Relaxed structures: Im-3m Mo(110) on Pm-3m TmMg(100)

6 cells of Mo(110) on 3 of TmMg(100), with [1-1-1] along [011]; the film is strained by +2.8% and −3.1% in the plane and +0.1% along its normal. The learned potential PET-MAD placed the film on the substrate, for up to three pairs of terminations. DFT then relaxed up to 6 Å on each side of the interface, with the rest of the substrate held and the rest of the film rigid, and the same atoms of each slab alone.

The interface (12 Mg, 36 Mo and 12 Tm atoms), relaxed in r2SCAN+rVV10:
60
Lattice="3.7361 3.7361 0 -7.4722 3.7361 0 0 0 40.32" pbc="T T F"
Mg -1.868 1.868 6.577
Mg 1.868 1.868 6.577
Mg -1.868 5.605 6.577
Tm -0.002 0 8.573
Tm -3.738 3.736 8.573
Tm -0.002 3.736 8.573
Mg -1.867 1.868 10.521
Mg -5.603 5.604 10.521
Mg -1.867 5.604 10.521
Tm 0 0 12.432
Tm -3.736 3.736 12.432
Tm 0 3.736 12.432
Mg -1.868 1.868 14.3
Mg 1.868 1.868 14.3
Mg -1.868 5.604 14.3
Tm -7.466 3.737 16.189
Tm -3.735 3.732 16.178
Tm 0.002 3.732 16.195
Mg -1.866 1.857 18.035
Mg -5.592 5.612 18.026
Mg -1.867 5.593 18.008
Tm -7.417 3.743 20.044
Tm -3.747 3.716 20.036
Tm -0.016 3.718 20.049
Mo -1.129 0.818 22.496
Mo 0.913 2.579 22.497
Mo -2.231 3.267 22.471
Mo -5.428 3.891 22.471
Mo -0.477 5.209 22.522
Mo -3.507 5.725 22.534
Mo -0.748 2.969 24.683
Mo -3.846 3.58 24.708
Mo -6.945 4.199 24.695
Mo 1.154 4.811 24.686
Mo -1.973 5.446 24.714
Mo -5.101 6.08 24.699
Mo -1.043 0.781 26.921
Mo 0.83 2.645 26.924
Mo -2.287 3.264 26.918
Mo -5.4 3.893 26.92
Mo -0.422 5.135 26.93
Mo -3.531 5.761 26.932
Mo -0.73 2.957 29.167
Mo -3.844 3.58 29.167
Mo -6.957 4.203 29.167
Mo 1.138 4.825 29.167
Mo -1.976 5.448 29.167
Mo -5.089 6.071 29.167
Mo -1.038 0.778 31.39
Mo 0.83 2.646 31.39
Mo -2.284 3.268 31.39
Mo -5.397 3.891 31.39
Mo -0.415 5.136 31.39
Mo -3.529 5.759 31.39
Mo -0.727 2.954 33.522
Mo -3.841 3.576 33.522
Mo -6.954 4.199 33.522
Mo 1.141 4.822 33.522
Mo -1.973 5.444 33.522
Mo -5.086 6.067 33.522

The slab of Pm-3m TmMg(100) alone (12 Mg and 12 Tm atoms), relaxed in r2SCAN+rVV10:
24
Lattice="3.7361 3.7361 0 -7.4722 3.7361 0 0 0 26.88" pbc="T T F"
Mg -1.868 1.868 6.698
Mg 1.868 1.868 6.698
Mg -1.868 5.605 6.698
Tm -0.002 0 8.693
Tm -3.738 3.736 8.693
Tm -0.002 3.736 8.693
Mg -1.867 1.868 10.641
Mg -5.603 5.604 10.641
Mg -1.867 5.604 10.641
Tm 0 0 12.552
Tm -3.736 3.736 12.552
Tm 0 3.736 12.552
Mg -1.868 1.868 14.42
Mg 1.868 1.868 14.42
Mg -1.868 5.604 14.42
Tm 0 0 16.304
Tm -3.736 3.736 16.304
Tm 0 3.736 16.304
Mg -1.868 1.868 18.157
Mg 1.868 1.868 18.157
Mg -1.868 5.604 18.157
Tm 0 0 19.949
Tm -3.736 3.736 19.949
Tm 0 3.736 19.949

The strained slab of Im-3m Mo(110) alone (36 Mo atoms), relaxed in r2SCAN+rVV10:
36
Lattice="3.7361 3.7361 0 -7.4722 3.7361 0 0 0 24" pbc="T T F"
Mo -1.033 0.766 6.508
Mo 0.835 2.635 6.508
Mo -2.278 3.257 6.508
Mo -5.392 3.88 6.508
Mo -0.41 5.125 6.508
Mo -3.524 5.748 6.508
Mo -0.722 2.946 8.641
Mo -3.835 3.569 8.641
Mo -6.949 4.191 8.641
Mo 1.146 4.814 8.641
Mo -1.967 5.437 8.641
Mo -5.081 6.059 8.641
Mo -1.033 0.766 10.866
Mo 0.835 2.635 10.866
Mo -2.279 3.257 10.866
Mo -5.392 3.88 10.866
Mo -0.411 5.125 10.866
Mo -3.524 5.748 10.866
Mo -0.722 2.946 13.107
Mo -3.836 3.569 13.107
Mo -6.949 4.192 13.107
Mo 1.146 4.814 13.107
Mo -1.968 5.437 13.107
Mo -5.081 6.06 13.107
Mo -1.03 0.766 15.33
Mo 0.838 2.635 15.33
Mo -2.276 3.257 15.33
Mo -5.389 3.88 15.33
Mo -0.408 5.125 15.33
Mo -3.521 5.748 15.33
Mo -0.719 2.943 17.462
Mo -3.833 3.565 17.462
Mo -6.946 4.188 17.462
Mo 1.149 4.811 17.462
Mo -1.965 5.433 17.462
Mo -5.078 6.056 17.462

The interface (12 Mg, 36 Mo and 12 Tm atoms), relaxed in r2SCAN+rVV10:
60
Lattice="3.7361 3.7361 0 -7.4722 3.7361 0 0 0 40.32" pbc="T T F"
Tm -0.003 0.002 7.054
Tm -3.739 3.739 7.054
Tm -0.003 3.739 7.054
Mg -1.869 1.872 8.934
Mg 1.867 1.872 8.934
Mg -1.869 5.608 8.934
Tm -3.742 3.738 10.868
Tm -0.006 3.738 10.868
Tm 3.73 3.738 10.868
Mg -1.868 1.868 12.81
Mg 1.868 1.868 12.81
Mg -1.868 5.604 12.81
Tm 0 0 14.678
Tm -3.736 3.736 14.678
Tm 0 3.736 14.678
Mg -1.813 1.92 16.552
Mg 1.866 1.867 16.557
Mg -1.923 5.552 16.551
Tm -3.837 3.633 18.373
Tm 3.733 3.733 18.378
Tm 0.101 3.84 18.374
Mg 1.862 1.865 20.013
Mg -1.647 2.001 20.016
Mg -2.088 5.471 20.016
Mo 0.252 2.153 22.236
Mo -5.923 3.483 22.239
Mo 2.164 3.971 22.237
Mo -4.008 5.297 22.235
Mo -2.891 2.847 22.261
Mo -0.871 4.599 22.265
Mo 1.856 1.857 24.444
Mo -1.259 2.468 24.436
Mo -4.358 3.103 24.434
Mo 3.724 3.725 24.442
Mo 0.598 4.346 24.434
Mo -2.502 4.981 24.436
Mo 0.299 2.168 26.662
Mo -2.813 2.791 26.659
Mo -5.928 3.417 26.663
Mo 2.168 4.033 26.664
Mo -0.948 4.658 26.659
Mo -4.06 5.282 26.662
Mo 1.856 1.857 28.911
Mo -1.258 2.479 28.911
Mo -4.371 3.102 28.911
Mo 3.724 3.725 28.911
Mo 0.611 4.347 28.911
Mo -2.503 4.97 28.911
Mo 0.303 2.168 31.134
Mo -2.811 2.79 31.134
Mo -5.924 3.413 31.134
Mo 2.171 4.036 31.134
Mo -0.943 4.658 31.134
Mo -4.056 5.281 31.134
Mo -1.255 2.476 33.266
Mo -4.368 3.098 33.266
Mo 0.613 4.344 33.266
Mo -2.5 4.966 33.266
Mo -5.613 5.589 33.266
Mo -3.745 7.457 33.266

The slab of Pm-3m TmMg(100) alone (12 Mg and 12 Tm atoms), relaxed in r2SCAN+rVV10:
24
Lattice="3.7361 3.7361 0 -7.4722 3.7361 0 0 0 26.88" pbc="T T F"
Tm -0.003 0.002 6.701
Tm -3.739 3.739 6.701
Tm -0.003 3.739 6.701
Mg -1.869 1.872 8.581
Mg 1.867 1.872 8.581
Mg -1.869 5.608 8.581
Tm -3.742 3.738 10.515
Tm -0.006 3.738 10.515
Tm 3.73 3.738 10.515
Mg -1.868 1.868 12.457
Mg 1.868 1.868 12.457
Mg -1.868 5.604 12.457
Tm 0 0 14.325
Tm -3.736 3.736 14.325
Tm 0 3.736 14.325
Mg -1.868 1.868 16.186
Mg 1.868 1.868 16.186
Mg -1.868 5.604 16.186
Tm 0 0 18.069
Tm -3.735 3.736 18.069
Tm 0 3.735 18.069
Mg -1.867 1.868 20.067
Mg -5.604 5.603 20.067
Mg -1.868 5.603 20.067
